Relaxed point defects in Pd5Si (C2/m)

Each is one defect in a periodic cell, named by the atoms that it adds and removes. Nearby atoms may have rearranged, and its site needn't be the most stable one. Unless it was free, the lattice is the bulk crystal's, which may come from another functional.

One interstitial H atom (HPd30Si6), relaxed in r2SCAN with the lattice free:
37
Lattice="8.2367 -3.8619 -0.0091 8.2367 -11.5857 -0.0091 6.9007 0 -8.301" pbc="T T T"
Pd 20.661 -12.975 -8.3
Pd 12.371 -6.332 -8.299
Pd 18.472 -11.597 -7.089
Pd 15.722 -7.703 -7.089
Pd 12.95 -3.876 -7.082
Si 16.108 -11.611 -6.613
Si 13.317 -7.686 -6.559
Si 10.575 -3.871 -6.56
Pd 14.436 -9.689 -5.724
Pd 17.188 -13.583 -5.644
Pd 11.685 -9.611 -5.631
Pd 11.688 -5.859 -5.624
Pd 8.946 -5.743 -5.644
Pd 6.201 -1.873 -5.633
Pd 12.999 -11.615 -4.159
Pd 15.867 -11.615 -4.174
H 14.433 -10.544 -4.166
Pd 10.313 -7.736 -4.174
Pd 13.083 -7.73 -4.152
Pd 7.546 -3.868 -4.171
Pd 10.316 -3.874 -4.149
Pd 17.178 -13.582 -2.709
Pd 11.683 -9.605 -2.679
Pd 11.678 -5.859 -2.688
Pd 8.944 -5.749 -2.693
Pd 6.191 -1.873 -2.681
Pd 14.429 -9.689 -2.609
Si 10.054 -7.733 -1.764
Si 7.312 -3.824 -1.764
Si 12.758 -11.611 -1.719
Pd 10.393 -11.597 -1.243
Pd 7.679 -7.738 -1.241
Pd 4.907 -3.842 -1.234
Pd 8.259 -10.194 -0.024
Pd 10.982 -9.116 -0.016
Pd 8.205 -5.251 -0.032
Pd 2.746 -2.475 -0.007

One interstitial B atom (BPd60Si12), relaxed in r2SCAN with the lattice free:
73
Lattice="-4.1495 3.8897 8.2984 -10.9527 0.0081 0.0157 -1.4028 -7.7521 8.285" pbc="T T T"
Pd -7.698 -0.008 1.24
Pd -2.131 -0.006 1.212
Si -4.501 -0.098 1.626
Si -10.061 -0.013 1.794
Pd -6.194 -1.867 2.645
Pd -8.923 -1.994 2.69
Pd -3.427 -2.012 2.667
Pd -0.701 -1.888 2.679
Pd -4.851 -3.85 4.125
Pd -4.798 -0.078 4.131
Pd -2.085 -0.009 4.142
Pd -7.542 -3.854 4.157
Pd -2.06 -3.882 4.159
Pd -10.287 0.011 4.178
Pd -7.588 0.001 4.157
Pd -8.939 -1.987 5.619
Pd -3.453 -2.02 5.624
Pd -11.671 -1.891 5.628
Pd -6.201 -1.879 5.628
Pd -11.661 1.925 5.617
Pd -8.928 2.004 5.611
Pd -6.203 1.941 5.69
Pd -3.417 2.027 5.673
Si -5.09 -3.862 6.549
Si -13.274 -0.034 6.544
Si -10.531 -3.874 6.555
Si -7.862 -0.001 6.558
Pd -10.237 0.012 7.046
Pd -7.47 -3.863 7.058
Pd -1.965 -3.875 7.073
Pd -4.705 -0.007 7.067
Pd -9.721 2.485 8.246
Pd -6.892 -6.355 8.293
Pd -4.122 -5.252 8.286
Pd -9.59 -5.242 8.325
Pd -4.16 -2.472 8.294
Pd -9.643 -2.449 8.285
Pd -12.37 -1.385 8.313
Pd -6.9 -1.37 8.289
Pd -12.423 1.408 8.273
Pd -6.938 1.41 8.296
Pd -4.169 2.513 8.289
Pd -12.292 -6.319 8.352
Pd -6.355 -3.835 9.515
Pd -14.543 0.03 9.54
Pd -9.095 0.033 9.509
Pd -11.776 -3.846 9.552
Si -3.198 -3.84 10.024
Si -11.482 0.041 10.043
Si -5.971 0.02 10.033
Si -8.739 -3.8 10.054
Pd -7.643 -5.868 10.909
Pd -4.857 -5.783 10.893
Pd -13.085 -5.837 10.987
Pd -10.352 -5.758 10.98
Pd -4.86 -1.962 10.954
Pd -10.342 -1.943 10.97
Pd -13.074 -1.847 10.979
Pd -7.608 -1.821 10.959
B -6.232 -5.797 12.434
Pd -14.425 -3.834 12.441
Pd -11.726 -3.845 12.42
Pd -8.975 -3.832 12.44
Pd -14.471 0.021 12.441
Pd -6.263 -3.764 12.451
Pd -10.359 -1.954 13.903
Pd -13.09 -1.84 13.908
Pd -7.634 -1.83 13.916
Pd -15.819 -1.967 13.953
Si -11.952 -3.82 14.804
Si -6.559 -3.744 14.956
Pd -14.315 -3.825 15.358
Pd -8.93 -3.836 15.37

One interstitial C atom (CPd60Si12), relaxed in r2SCAN with the lattice free:
73
Lattice="-4.1368 3.8648 8.2636 -10.9649 -0.0241 0.0079 -1.4212 -7.7859 8.2783" pbc="T T T"
Pd -7.689 -0.042 1.197
Pd -2.139 -0.009 1.226
Si -10.071 -0.085 1.734
Si -4.51 -0.031 1.706
Pd -3.434 -2.025 2.641
Pd -8.917 -2.048 2.662
Pd -6.178 -1.911 2.651
Pd -0.693 -1.891 2.66
Pd -7.537 -3.906 4.145
Pd -2.057 -3.885 4.14
Pd -10.303 -0.046 4.13
Pd -4.772 -0.046 4.111
Pd -2.082 -0.013 4.11
Pd -7.573 -0.083 4.161
Pd -8.945 -2.042 5.579
Pd -3.447 -2.021 5.579
Pd -11.678 -1.937 5.599
Pd -6.181 -1.921 5.625
Pd -11.655 1.886 5.58
Pd -6.139 1.873 5.599
Pd -8.908 1.957 5.632
Pd -3.425 1.973 5.569
Si -10.573 -3.95 6.513
Si -5.071 -3.927 6.528
Si -13.293 -0.052 6.502
Si -7.92 -0.16 6.668
Pd -1.974 -3.899 7.037
Pd -10.269 -0.02 7.018
Pd -4.702 -0.032 7.011
Pd -7.466 -3.898 7.063
Pd -9.699 -2.485 8.2
Pd -4.129 -2.51 8.245
Pd -12.41 1.368 8.234
Pd -6.904 1.357 8.222
Pd -9.652 2.462 8.249
Pd -4.185 2.465 8.211
Pd -12.333 -6.4 8.306
Pd -6.866 -6.397 8.268
Pd -9.613 -5.292 8.295
Pd -4.108 -5.303 8.283
Pd -12.389 -1.425 8.272
Pd -6.819 -1.45 8.317
Pd -11.816 -3.903 9.506
Pd -6.249 -3.915 9.5
Pd -14.544 -0.036 9.481
Pd -9.052 -0.037 9.454
Si -8.598 -3.775 9.849
Si -3.224 -3.883 10.015
Si -11.447 -0.008 9.989
Si -5.945 0.015 10.004
Pd -13.093 -5.908 10.948
Pd -7.61 -5.892 10.885
Pd -10.379 -5.808 10.918
Pd -4.862 -5.821 10.937
Pd -10.337 -2.014 10.892
Pd -4.839 -1.998 10.918
Pd -13.071 -1.914 10.938
Pd -7.573 -1.893 10.938
C -8.969 -5.861 12.398
Pd -14.435 -3.922 12.407
Pd -11.746 -3.889 12.406
Pd -8.945 -3.852 12.356
Pd -6.215 -3.889 12.387
Pd -14.461 -0.051 12.377
Pd -8.981 -0.029 12.372
Pd -15.825 -2.044 13.857
Pd -10.34 -2.024 13.866
Pd -13.084 -1.91 13.876
Pd -7.601 -1.887 13.856
Si -12.008 -3.904 14.811
Si -6.447 -3.85 14.783
Pd -14.379 -3.926 15.291
Pd -8.829 -3.894 15.32

One interstitial N atom (NPd60Si12), relaxed in r2SCAN with the lattice free:
73
Lattice="-4.1342 3.8793 8.2675 -11.0048 0.003 -0.0285 -1.3798 -7.7327 8.2637" pbc="T T T"
Pd -7.669 0.025 1.182
Pd -2.199 -0.013 1.233
Si -10.061 0.039 1.699
Si -4.573 -0.013 1.771
Pd -8.929 -1.952 2.633
Pd -3.435 -2.005 2.677
Pd -6.181 -1.856 2.666
Pd -0.677 -1.846 2.665
Pd -10.312 -3.829 4.077
Pd -7.55 -3.832 4.142
Pd -10.277 0.016 4.118
Pd -7.577 -0.004 4.129
Pd -2.079 0 4.128
Pd -4.829 -3.839 4.178
Pd -2.009 -3.825 4.165
Pd -4.778 -0.039 4.189
Pd -8.942 -1.967 5.58
Pd -3.432 -1.982 5.625
Pd -6.205 -1.889 5.646
Pd -11.693 -1.808 5.572
Pd -11.678 1.87 5.567
Pd -6.185 1.863 5.605
Pd -8.929 1.99 5.589
Pd -3.437 1.965 5.602
Si -10.597 -3.78 6.418
Si -13.337 0.001 6.518
Si -7.81 -0.003 6.54
Si -5.105 -3.842 6.59
Pd -1.933 -3.845 7.034
Pd -10.192 0.029 7.03
Pd -7.554 -3.869 7.113
Pd -4.716 0.002 7.069
Pd -9.908 -5.334 8.087
Pd -12.477 -6.354 8.214
Pd -9.733 -2.493 8.208
Pd -12.381 1.42 8.228
Pd -6.894 -6.332 8.28
Pd -4.102 -5.263 8.262
Pd -4.056 -2.45 8.279
Pd -12.365 -1.359 8.264
Pd -6.878 -1.383 8.305
Pd -6.892 1.404 8.268
Pd -9.62 2.501 8.255
Pd -4.134 2.492 8.272
Si -8.373 -4.335 9.453
Pd -11.876 -3.856 9.495
Pd -6.104 -3.842 9.497
Pd -14.533 0.04 9.47
Pd -9.064 0.008 9.49
Si -3.217 -3.869 10.042
Si -5.904 0.044 10.009
Si -11.461 0.079 9.995
N -8.877 -3.123 10.595
Pd -13.057 -5.875 10.909
Pd -10.294 -5.752 10.882
Pd -13.083 -1.848 10.927
Pd -7.508 -5.912 10.974
Pd -4.785 -5.766 10.962
Pd -10.401 -1.901 10.954
Pd -4.768 -1.946 10.969
Pd -7.473 -1.779 10.997
Pd -14.412 -3.873 12.396
Pd -11.702 -3.872 12.373
Pd -6.174 -3.858 12.404
Pd -8.907 -3.856 12.473
Pd -15.792 -1.956 13.843
Pd -13.048 -1.889 13.811
Pd -10.311 -1.931 13.907
Pd -7.539 -1.849 13.895
Si -11.96 -3.862 14.778
Si -6.464 -3.885 14.773
Pd -14.362 -3.907 15.244
Pd -8.845 -3.86 15.285

One interstitial O atom (OPd60Si12), relaxed in r2SCAN with the lattice free:
73
Lattice="-4.1463 3.8679 8.2708 -11.0142 -0.0114 -0.0103 -1.4048 -7.7477 8.2743" pbc="T T T"
Pd -2.057 -0.002 1.109
Pd -7.725 0.004 1.196
Si -4.542 0.001 1.662
Si -10.059 0.052 1.823
Pd -8.976 -2.011 2.619
Pd -6.218 -1.873 2.616
Pd -3.443 -1.946 2.595
Pd -0.7 -1.896 2.663
Pd -7.573 -3.845 4.109
Pd -4.873 -3.795 4.064
Pd -2.065 -3.842 4.115
Pd -10.332 -0.022 4.148
Pd -7.629 -0.045 4.065
Pd -4.809 -0.021 4.097
Pd -2.095 -0.008 4.085
Pd -6.249 1.802 5.532
Pd -8.962 -2.003 5.586
Pd -3.452 -1.971 5.589
Pd -11.728 -1.885 5.587
Pd -6.207 -1.849 5.591
Pd -11.724 1.854 5.563
Pd -3.456 1.946 5.601
Pd -8.984 1.961 5.554
Si -5.078 -3.859 6.486
Si -10.569 -3.805 6.525
Si -13.327 -0.003 6.496
Si -7.836 -0.015 6.493
Pd -7.455 -3.848 7.024
Pd -10.218 -0.024 7.019
Pd -4.703 0.006 7.047
Pd -1.984 -3.861 7.067
Pd -6.976 -6.333 8.247
Pd -9.649 -5.237 8.242
Pd -12.319 1.355 8.244
Pd -6.867 1.4 8.22
Pd -9.687 2.467 8.247
Pd -12.267 -6.373 8.344
Pd -4.152 -5.258 8.273
Pd -9.626 -2.464 8.283
Pd -4.175 -2.488 8.255
Pd -12.404 -1.408 8.263
Pd -6.892 -1.383 8.266
Pd -3.851 2.4 8.39
Pd -11.814 -3.864 9.495
Pd -6.353 -3.895 9.5
Pd -14.571 -0.072 9.5
Pd -9.053 0.011 9.472
Si -8.72 -3.878 10.025
Si -3.196 -3.86 9.991
Si -11.438 -0.028 9.992
Si -5.951 -0.003 9.998
Pd -13.122 -5.854 10.939
Pd -7.619 -5.912 10.901
Pd -4.846 -5.825 10.882
Pd -10.349 -5.727 10.941
Pd -10.351 -1.983 10.932
Pd -4.86 -2 10.932
Pd -13.108 -1.904 10.942
Pd -7.605 -1.867 10.93
Pd -6.255 -3.949 12.253
Pd -14.495 -3.89 12.396
Pd -11.767 -3.881 12.37
Pd -8.964 -3.861 12.414
Pd -14.491 0.011 12.365
Pd -10.414 -1.967 13.819
Pd -13.075 -1.871 13.846
Pd -7.74 -1.71 13.846
Pd -15.744 -1.859 13.882
O -6.295 -3.227 14.282
Si -11.959 -3.883 14.744
Si -6.841 -4.377 15.343
Pd -14.308 -3.877 15.254
Pd -9.089 -3.851 15.298

One interstitial Zn atom (Pd60Si12Zn), relaxed in r2SCAN with the lattice free:
73
Lattice="-5.0149 3.9211 8.9334 -10.9475 -0.0105 1.1737 -2.2887 -7.8354 8.6308" pbc="T T T"
Pd -2.492 0.048 1.487
Pd -8.972 -0.169 2.107
Si -4.573 -0.023 2.483
Pd -1.256 -1.955 2.956
Pd -3.981 -2.162 3.104
Si -11.034 -0.014 3.188
Pd -6.788 -1.789 3.322
Pd -9.535 -2.205 3.716
Pd -2.554 0.045 4.365
Pd -2.469 -3.999 4.548
Pd -5.221 0.036 4.758
Pd -8.039 -0.039 4.957
Pd -7.927 -3.862 5.165
Pd -10.666 -0.018 5.454
Pd -3.748 -2.05 6.081
Pd -3.785 2.234 6.182
Pd -6.476 -1.709 6.502
Pd -6.513 1.641 6.679
Pd -9.251 2.093 6.665
Pd -9.247 -2.165 6.771
Si -5.175 -3.808 7.015
Pd -11.983 -1.836 7.002
Pd -11.995 1.877 7.01
Si -8.085 -0.06 7.346
Pd -4.547 0.037 7.649
Si -10.73 -3.948 7.665
Si -13.323 0.021 7.879
Pd -7.32 -3.86 8.084
Pd -10.279 0.026 8.216
Pd -12.991 -3.887 8.509
Pd -4.757 -5.171 8.894
Pd -4.915 -2.41 8.925
Pd -7.1 -6.464 9.01
Pd -5.278 2.449 9.026
Pd -7.877 -1.471 9.264
Pd -7.927 1.379 9.278
Pd -10.532 -2.475 9.491
Pd -10.795 -5.342 9.613
Pd -10.475 2.543 9.597
Pd -13.356 -6.461 9.841
Pd -13.18 -1.367 9.819
Pd -13.182 1.456 9.762
Pd -5.418 -0.024 10.203
Pd -8.411 -4.154 10.635
Pd -8.939 -6.978 10.839
Si -4.695 -3.85 10.846
Pd -10.813 0.033 10.803
Pd -13.337 -3.878 11.132
Si -7.575 -0.056 11.138
Si -10.655 -3.814 11.423
Pd -6.33 -2.232 11.584
Pd -6.297 -5.6 11.726
Si -13.05 0.09 11.718
Pd -9.058 -1.81 11.976
Pd -11.659 -5.783 12.36
Pd -11.791 -1.939 12.396
Pd -14.502 -1.753 12.594
Pd -14.426 -5.848 12.763
Zn -8.977 -5.73 12.869
Pd -7.571 -3.752 13.386
Pd -10.318 0.056 13.625
Pd -10.256 -3.771 13.746
Pd -13.027 -3.805 13.955
Pd -15.807 -0.113 14.266
Pd -15.668 -3.8 14.388
Pd -8.776 -1.785 15.093
Pd -11.489 -1.94 15.316
Si -7.554 -3.944 15.732
Pd -14.174 -1.711 15.814
Pd -16.963 -2.14 16.076
Si -12.899 -3.93 16.263
Pd -9.851 -3.903 16.452
Pd -15.071 -3.852 17.239

One interstitial Be atom (BePd60Si12), relaxed in r2SCAN with the lattice free:
73
Lattice="-4.2575 3.881 8.3354 -10.975 -0.0123 0.1581 -1.5267 -7.7881 8.303" pbc="T T T"
Pd -2.183 -0.02 1.275
Pd -7.686 0.008 1.37
Si -4.59 -0.025 1.795
Si -10.139 -0.11 1.897
Pd -3.489 -1.978 2.715
Pd -0.746 -1.886 2.693
Pd -8.965 -1.99 2.801
Pd -6.212 -1.87 2.771
Pd -7.64 -3.864 4.235
Pd -7.608 0.031 4.236
Pd -2.149 0.009 4.167
Pd -4.892 0.072 4.176
Pd -10.362 -0.033 4.338
Pd -3.523 -2.003 5.584
Pd -9.011 -2.008 5.726
Pd -6.245 -1.886 5.655
Pd -6.215 1.916 5.729
Pd -3.469 1.955 5.685
Pd -11.758 -1.908 5.766
Pd -11.7 1.897 5.787
Pd -8.969 1.937 5.801
Si -10.6 -3.892 6.634
Si -5.031 -3.874 6.613
Si -7.862 -0.083 6.624
Si -13.382 -0.086 6.715
Pd -7.466 -3.875 7.047
Pd -2.003 -3.897 6.966
Pd -4.802 -0.037 7.087
Pd -10.264 -0.024 7.213
Pd -4.012 -5.326 8.294
Pd -3.989 -2.46 8.304
Pd -7.074 1.371 8.345
Pd -4.339 2.468 8.289
Pd -6.966 -6.357 8.384
Pd -9.756 -5.309 8.408
Pd -9.69 -2.524 8.424
Pd -6.904 -1.437 8.391
Pd -12.571 1.408 8.405
Pd -9.813 2.497 8.411
Pd -12.406 -6.44 8.466
Pd -12.374 -1.377 8.489
Be -8.005 -4.017 9.127
Pd -5.953 -3.896 9.463
Pd -12.007 -3.913 9.628
Pd -14.682 0.008 9.717
Pd -9.159 -0.026 9.681
Si -6.086 0.049 10.076
Si -3.439 -3.908 10.171
Si -11.575 0.123 10.152
Si -9.766 -3.912 10.466
Pd -7.875 -2.29 10.84
Pd -7.858 -5.602 10.888
Pd -5.051 -5.855 11.021
Pd -5.069 -1.945 11.016
Pd -13.3 -5.907 11.135
Pd -13.321 -1.932 11.121
Pd -10.599 -5.941 11.184
Pd -10.608 -1.877 11.161
Pd -6.433 -0.061 12.432
Pd -6.389 -3.928 12.496
Pd -9.153 -0.031 12.512
Pd -11.907 -3.914 12.576
Pd -14.664 -0.013 12.59
Pd -14.629 -3.926 12.671
Pd -9.152 -3.932 12.696
Pd -7.77 -1.924 13.933
Pd -10.504 -1.981 14.047
Pd -15.997 -2.023 14.098
Pd -13.255 -1.895 14.051
Si -6.673 -3.855 14.877
Si -12.144 -3.868 14.961
Pd -14.526 -3.905 15.516
Pd -9.08 -3.889 15.479

One interstitial S atom (Pd60SSi12), relaxed in r2SCAN with the lattice free:
73
Lattice="-4.208 3.9255 8.3209 -10.9689 0.0185 0.0809 -1.4463 -7.8254 8.2962" pbc="T T T"
Pd -2.186 -0.029 1.241
Pd -7.705 0.01 1.253
Si -4.542 -0.105 1.838
Si -10.102 -0.021 1.789
Pd -0.699 -1.914 2.645
Pd -3.428 -2.054 2.694
Pd -8.918 -1.983 2.715
Pd -6.177 -1.887 2.704
Pd -2.095 -0.015 4.11
Pd -10.278 -3.862 4.186
Pd -7.548 -3.857 4.23
Pd -4.799 -3.901 4.178
Pd -2.043 -3.911 4.171
Pd -4.789 -0.053 4.221
Pd -10.299 -0.008 4.2
Pd -7.579 -0.037 4.214
Pd -3.429 -2.005 5.625
Pd -11.678 1.907 5.638
Pd -6.19 1.88 5.632
Pd -3.456 1.977 5.605
Pd -8.932 -1.966 5.688
Pd -6.174 -1.932 5.667
Pd -11.683 -1.848 5.67
Pd -8.935 2.016 5.653
Si -10.597 -3.821 6.495
Si -4.984 -3.871 6.567
Si -13.308 0.02 6.599
Si -7.845 0.036 6.597
Pd -1.966 -3.917 7.002
Pd -7.448 -3.865 7.107
Pd -10.227 0.05 7.09
Pd -4.725 -0.014 7.068
Pd -9.989 -5.354 8.194
Pd -12.486 -6.46 8.335
Pd -6.78 -6.549 8.333
Pd -4.103 -5.318 8.267
Pd -9.788 -2.457 8.31
Pd -3.989 -2.458 8.309
Pd -6.919 -1.363 8.308
Pd -6.91 1.413 8.332
Pd -12.429 1.451 8.326
Pd -9.654 2.483 8.331
Pd -4.198 2.494 8.27
Pd -12.372 -1.328 8.371
S -7.936 -4.719 9.203
Pd -11.965 -3.876 9.585
Pd -5.993 -3.718 9.57
Pd -9.124 0.011 9.57
Pd -14.593 0.051 9.615
Si -3.417 -3.919 10.137
Si -6.037 -0.004 10.088
Si -11.55 0.111 10.108
Si -9.639 -3.792 10.296
Pd -7.591 -6.046 11.049
Pd -13.142 -5.91 11.022
Pd -4.888 -5.859 10.99
Pd -13.155 -1.863 11.04
Pd -7.635 -1.905 10.97
Pd -10.408 -5.879 11.083
Pd -4.859 -1.899 11.083
Pd -10.442 -1.819 11.126
Pd -6.266 -3.913 12.432
Pd -11.755 -3.873 12.48
Pd -8.974 -3.895 12.518
Pd -14.474 -3.899 12.56
Pd -7.61 -1.922 13.925
Pd -15.839 -1.983 14.019
Pd -13.086 -1.911 13.98
Pd -10.346 -1.949 14.012
Si -6.521 -3.943 14.797
Si -12.013 -3.948 14.86
Pd -14.408 -3.943 15.381
Pd -8.893 -3.943 15.359

One interstitial F atom (FPd60Si12), relaxed in r2SCAN with the lattice free:
73
Lattice="-4.2298 3.8993 8.3197 -10.9723 -0.002 0.1174 -1.4888 -7.8093 8.2946" pbc="T T T"
Pd -7.668 0.031 1.293
Pd -2.218 -0.009 1.26
Si -10.08 -0.053 1.833
Si -4.614 -0.009 1.844
Pd -0.714 -1.868 2.648
Pd -3.471 -2.008 2.704
Pd -6.2 -1.878 2.748
Pd -8.932 -1.971 2.76
Pd -2.09 0.016 4.129
Pd -7.568 -3.865 4.241
Pd -2.046 -3.828 4.197
Pd -10.306 0.009 4.247
Pd -4.846 -3.841 4.281
Pd -7.576 -0.023 4.264
Pd -4.802 -0.041 4.259
Pd -3.418 -1.949 5.645
Pd -3.465 2.003 5.627
Pd -8.946 -1.964 5.701
Pd -11.668 -1.854 5.715
Pd -6.19 -1.938 5.741
Pd -11.682 1.922 5.701
Pd -6.2 1.925 5.677
Pd -8.943 2.008 5.717
Si -10.523 -3.899 6.516
Si -13.338 0.037 6.643
Si -7.868 0.003 6.636
Si -5.181 -3.906 6.747
Pd -1.901 -3.894 6.966
Pd -7.595 -3.903 7.112
Pd -4.761 0.001 7.088
Pd -10.252 0.063 7.132
Pd -9.858 -5.329 8.283
Pd -3.929 -5.345 8.259
Pd -9.885 -2.453 8.287
Pd -3.943 -2.447 8.268
Pd -6.977 1.408 8.345
Pd -4.264 2.496 8.265
Pd -12.39 -6.459 8.385
Pd -6.915 -6.399 8.354
Pd -6.935 -1.387 8.36
Pd -12.404 -1.315 8.398
Pd -12.468 1.449 8.383
Pd -9.708 2.529 8.379
Pd -5.9 -3.907 9.324
Pd -12.014 -3.892 9.605
Pd -9.19 0.009 9.597
Pd -14.645 0.038 9.662
F -8.031 -3.857 9.901
Si -3.5 -3.895 10.133
Si -6.073 0.03 10.105
Si -9.68 -3.887 10.212
Si -11.586 0.078 10.162
Pd -13.204 -5.901 11.048
Pd -4.954 -5.837 11.01
Pd -4.954 -1.96 11.001
Pd -7.636 -6.054 11.081
Pd -10.441 -5.882 11.11
Pd -13.203 -1.892 11.054
Pd -10.443 -1.898 11.134
Pd -7.644 -1.706 11.078
Pd -6.349 -3.907 12.418
Pd -11.819 -3.895 12.52
Pd -9.075 -3.893 12.548
Pd -14.548 0.027 12.504
Pd -14.537 -3.913 12.589
Pd -7.675 -1.907 13.912
Pd -15.914 -2.023 14.01
Pd -10.432 -1.957 14.03
Pd -13.176 -1.911 13.976
Si -6.595 -3.877 14.808
Si -12.069 -3.88 14.921
Pd -14.461 -3.922 15.434
Pd -8.976 -3.885 15.396

One interstitial Al atom (AlPd60Si12), relaxed in r2SCAN with the lattice free:
73
Lattice="-5.0245 3.9266 8.9421 -10.945 -0.0063 1.1806 -2.2943 -7.8288 8.6308" pbc="T T T"
Pd -2.503 0.048 1.476
Pd -8.987 -0.169 2.083
Si -4.58 -0.043 2.463
Pd -1.278 -1.958 2.947
Pd -4.002 -2.177 3.097
Si -11.041 -0.019 3.188
Pd -6.804 -1.795 3.321
Pd -9.551 -2.189 3.715
Pd -2.574 0.039 4.355
Pd -5.246 0.066 4.742
Pd -8.043 -0.011 4.941
Pd -7.949 -3.857 5.158
Pd -10.678 -0.017 5.452
Pd -3.77 -2.053 6.076
Pd -3.797 2.242 6.195
Pd -6.499 -1.707 6.484
Pd -6.528 1.69 6.638
Pd -9.268 2.088 6.659
Pd -9.264 -2.156 6.765
Si -5.203 -3.805 7.014
Pd -12.001 -1.825 7.006
Pd -12.012 1.871 7.013
Si -8.088 -0.053 7.34
Pd -4.59 0.039 7.64
Si -10.744 -3.945 7.654
Si -13.363 0.025 7.877
Pd -7.353 -3.858 8.083
Pd -10.283 0.029 8.216
Pd -12.998 -3.886 8.505
Pd -4.803 -5.17 8.894
Pd -4.952 -2.408 8.925
Pd -7.154 -6.463 9.012
Pd -5.308 2.452 9.024
Pd -7.886 -1.464 9.26
Pd -7.943 1.382 9.272
Pd -10.543 -2.463 9.473
Pd -10.802 -5.339 9.601
Pd -10.499 2.538 9.6
Pd -13.211 -1.363 9.817
Pd -13.207 1.459 9.761
Pd -13.385 -6.441 9.857
Pd -5.438 -0.021 10.205
Pd -8.45 -4.152 10.661
Si -4.732 -3.847 10.845
Pd -10.852 0.033 10.801
Pd -8.966 -6.957 10.89
Pd -13.369 -3.866 11.127
Si -7.597 -0.055 11.139
Si -10.718 -3.784 11.401
Pd -6.363 -2.227 11.598
Pd -6.33 -5.612 11.722
Si -13.09 0.096 11.719
Pd -9.091 -1.8 11.975
Pd -11.671 -5.773 12.343
Pd -11.825 -1.927 12.408
Pd -14.533 -1.75 12.603
Pd -14.448 -5.842 12.76
Al -9.018 -5.707 12.864
Pd -7.608 -3.777 13.384
Pd -7.513 -0.075 13.485
Pd -10.348 0.058 13.633
Pd -10.282 -3.778 13.735
Pd -13.055 -3.802 13.953
Pd -15.833 -0.099 14.268
Pd -15.693 -3.803 14.391
Pd -8.805 -1.782 15.097
Pd -11.522 -1.934 15.321
Si -7.575 -3.919 15.75
Pd -14.206 -1.704 15.808
Pd -16.99 -2.145 16.079
Si -12.909 -3.93 16.257
Pd -9.891 -3.887 16.456
Pd -15.075 -3.842 17.242
